Relaxed structures from a DFT study of one Na atom on free-standing pristine monolayer 1T-PtSe2

They can include metastable forms and reference structures, such as a clean host or a free molecule. Learned potentials proposed many of the starting structures, and made any amorphous part.

A slab (NaPt16Se32, net moment 1 μB), relaxed in r2SCAN+rVV10:
49
Lattice="14.737 0 0 -7.3685 12.7626 0 0 0 17" pbc="T T F"
Se 0.92 2.659 6.2
Se 4.606 2.665 6.175
Se 8.287 2.66 6.179
Se 11.974 2.662 6.178
Se 6.443 5.847 6.174
Se -0.916 5.854 6.19
Se 2.753 5.854 6.19
Se 10.132 5.852 6.177
Se -2.766 9.041 6.2
Se 0.919 9.033 6.19
Se 4.606 9.043 6.198
Se 8.288 9.036 6.202
Se -4.604 12.234 6.204
Se -0.918 12.232 6.175
Se 2.758 12.23 6.175
Se 6.441 12.235 6.201
Pt 2.783 1.604 7.522
Pt 6.436 1.591 7.505
Pt 10.141 1.589 7.505
Pt 13.794 1.603 7.524
Pt 0.919 4.788 7.523
Pt 4.603 4.787 7.505
Pt 8.287 4.799 7.504
Pt 11.971 4.787 7.505
Pt -0.922 7.977 7.523
Pt 2.762 7.978 7.521
Pt 6.451 7.956 7.521
Pt 10.125 7.956 7.525
Pt -2.747 11.183 7.522
Pt 0.918 11.169 7.505
Pt 4.588 11.184 7.522
Pt 8.284 11.167 7.515
Se 8.288 0.535 8.823
Se -0.934 3.732 8.845
Se 2.771 3.732 8.845
Se 6.447 3.723 8.823
Se 10.126 3.722 8.823
Se -2.763 6.901 8.846
Se 4.602 6.901 8.844
Se -0.911 10.109 8.845
Se 2.75 10.11 8.843
Se 0.916 0.536 8.857
Se 4.609 0.537 8.856
Se 11.969 0.534 8.859
Se 0.92 6.915 8.851
Se 8.286 6.911 8.858
Se -4.606 10.102 8.856
Se 6.438 10.102 8.859
Na 8.28 11.167 10.826

A slab (NaPt16Se32, net moment 1 μB), relaxed in r2SCAN+rVV10:
49
Lattice="14.737 0 0 -7.3685 12.7626 0 0 0 17" pbc="T T F"
Se 8.328 2.683 6.144
Se 11.931 2.683 6.145
Se 10.13 5.803 6.145
Se 0.931 2.656 6.183
Se 4.592 2.655 6.184
Se -0.921 5.852 6.179
Se 2.762 5.853 6.179
Se 6.443 5.852 6.179
Se 0.921 9.04 6.179
Se 4.602 9.04 6.179
Se -2.763 9.053 6.183
Se 8.286 9.053 6.183
Se -4.608 12.232 6.186
Se -0.932 12.224 6.184
Se 2.761 12.229 6.179
Se 6.455 12.224 6.183
Pt 2.761 1.598 7.515
Pt 6.462 1.605 7.493
Pt 10.129 1.6 7.495
Pt 13.801 1.605 7.491
Pt 0.918 4.788 7.505
Pt 4.605 4.787 7.505
Pt 8.291 4.785 7.495
Pt 11.968 4.785 7.495
Pt -0.923 7.976 7.505
Pt 2.762 7.978 7.508
Pt 6.446 7.976 7.505
Pt 10.13 7.961 7.491
Pt -2.764 11.167 7.515
Pt 0.92 11.169 7.505
Pt 4.602 11.17 7.505
Pt 8.286 11.167 7.516
Se 8.295 0.54 8.823
Se 11.966 0.541 8.822
Se -0.932 3.725 8.822
Se 2.761 3.726 8.835
Se 6.456 3.726 8.823
Se 10.129 3.723 8.822
Se -2.768 6.905 8.822
Se 0.918 6.914 8.834
Se 4.606 6.913 8.834
Se 8.291 6.905 8.822
Se -0.921 10.104 8.834
Se 2.762 10.107 8.834
Se 6.443 10.103 8.835
Se 0.941 0.52 8.865
Se 4.581 0.52 8.864
Se -4.607 10.131 8.865
Na -4.605 12.232 10.856

A slab (NaPt16Se32, net moment 1 μB), relaxed in r2SCAN+rVV10:
49
Lattice="14.737 0 0 -7.3685 12.7626 0 0 0 17" pbc="T T F"
Se 4.641 2.726 6.147
Se 8.247 2.728 6.145
Se 6.444 5.845 6.146
Se 0.908 2.699 6.183
Se 11.983 2.699 6.186
Se -0.924 5.895 6.179
Se 2.76 5.893 6.177
Se 10.133 5.895 6.179
Se -2.763 9.085 6.18
Se 0.917 9.082 6.177
Se 4.602 9.097 6.181
Se 8.289 9.096 6.183
Se -4.616 12.268 6.185
Se -0.924 12.273 6.178
Se 2.77 12.268 6.181
Se 6.446 12.276 6.186
Pt -0.923 1.642 7.516
Pt 2.775 1.648 7.494
Pt 6.446 1.644 7.495
Pt 10.115 1.648 7.492
Pt -2.767 4.831 7.508
Pt 0.921 4.832 7.505
Pt 4.605 4.829 7.497
Pt 8.284 4.83 7.495
Pt -4.607 8.019 7.505
Pt -0.924 8.021 7.507
Pt 2.761 8.019 7.502
Pt 6.445 8.003 7.49
Pt -6.448 11.211 7.516
Pt -2.763 11.213 7.506
Pt 0.917 11.213 7.503
Pt 4.602 11.211 7.513
Se 4.61 0.585 8.824
Se 8.282 0.582 8.821
Se -0.921 3.77 8.835
Se 2.769 3.768 8.825
Se 6.446 3.767 8.823
Se 10.119 3.768 8.824
Se 4.606 6.95 8.822
Se 8.284 6.949 8.823
Se -2.767 6.957 8.834
Se 0.921 6.957 8.832
Se -4.604 10.146 8.834
Se -0.922 10.149 8.833
Se 2.759 10.146 8.831
Se 0.897 0.563 8.867
Se 11.994 0.563 8.865
Se 6.445 10.174 8.864
Na 6.445 12.273 10.854
